Crystal record: Ag2PbSnO4 (P-6m2)

Ag2PbSnO4 was built from Na2PbSnO4 (P-6m2; itself a randomly generated crystal) by replacing Na by Ag.

Method
The geometry is from r2SCAN (VASP, 520 eV cutoff) under symmetry constraints. Values from PBEsol (VASP) and the machine-learned potential MACE-MPA-0 follow a separate relaxation.

Computing times, on virtual CPUs of a shared Intel Xeon server
Method | k-points | One run
r2SCAN (VASP) | 10×10×4 | not given
r2SCAN (GPAW) | 10×10×4 | 6 min on 8 CPUs
PBEsol (VASP) | 10×10×4 | not given
rSCAN (GPAW) | 10×10×4 | 5.2 min on 6 CPUs
MACE-MPA-0 | n/a | under 1 s on 1 CPU
One run is the wall time to compute the 8-atom cell from scratch, at fixed geometry with those k-points, plus any analysis of its bands, orbitals and charges, which differs between methods.

A machine-learned potential finds that this structure, once disturbed, distorts and gains at least 60 meV per atom. Spin-orbit coupling is left out of the properties listed below, though the crystal holds Pb.

Structure
data_Ag2PbSnO4
_symmetry_space_group_name_H-M 'P-6m2'
_symmetry_Int_Tables_number 187
_cell_length_a 3.942
_cell_length_b 3.942
_cell_length_c 9.955
_cell_angle_alpha 90
_cell_angle_beta 90
_cell_angle_gamma 120
loop_
_atom_site_label
_atom_site_fract_x
_atom_site_fract_y
_atom_site_fract_z
O1 0 0 0
O2 0.6667 0.3333 0.1955
O3 0 0 0.5
Ag1 0 0 0.2645
Sn1 0.6667 0.3333 0
Pb1 0.6667 0.3333 0.5

Ag has 5 O at 2.34 to 2.63 Å; Sn has 5 O at 1.95 to 2.28 Å; Pb has 3 O at 2.28 Å.

Properties
Property | r2SCAN | PBEsol | MACE-MPA-0
Band gap (eV) | 0.40 | 0.05 | n/a
Formation energy (eV/atom) | −0.764 | −0.681 | −0.797
Volume per atom (Å³) | 16.75 | 16.44 | 17.54
Harmonic-mean electron mass (m_e) | 0.448 | n/a | n/a
Harmonic-mean hole mass (m_e) | 0.73 | n/a | n/a

In r2SCAN the gap is indirect; the valence edge is mainly O p and Pb s. In GPAW, r2SCAN gives a band gap of 0.49 eV.

Stability
At 0 K, MACE-MPA-0 finds it unstable against strain.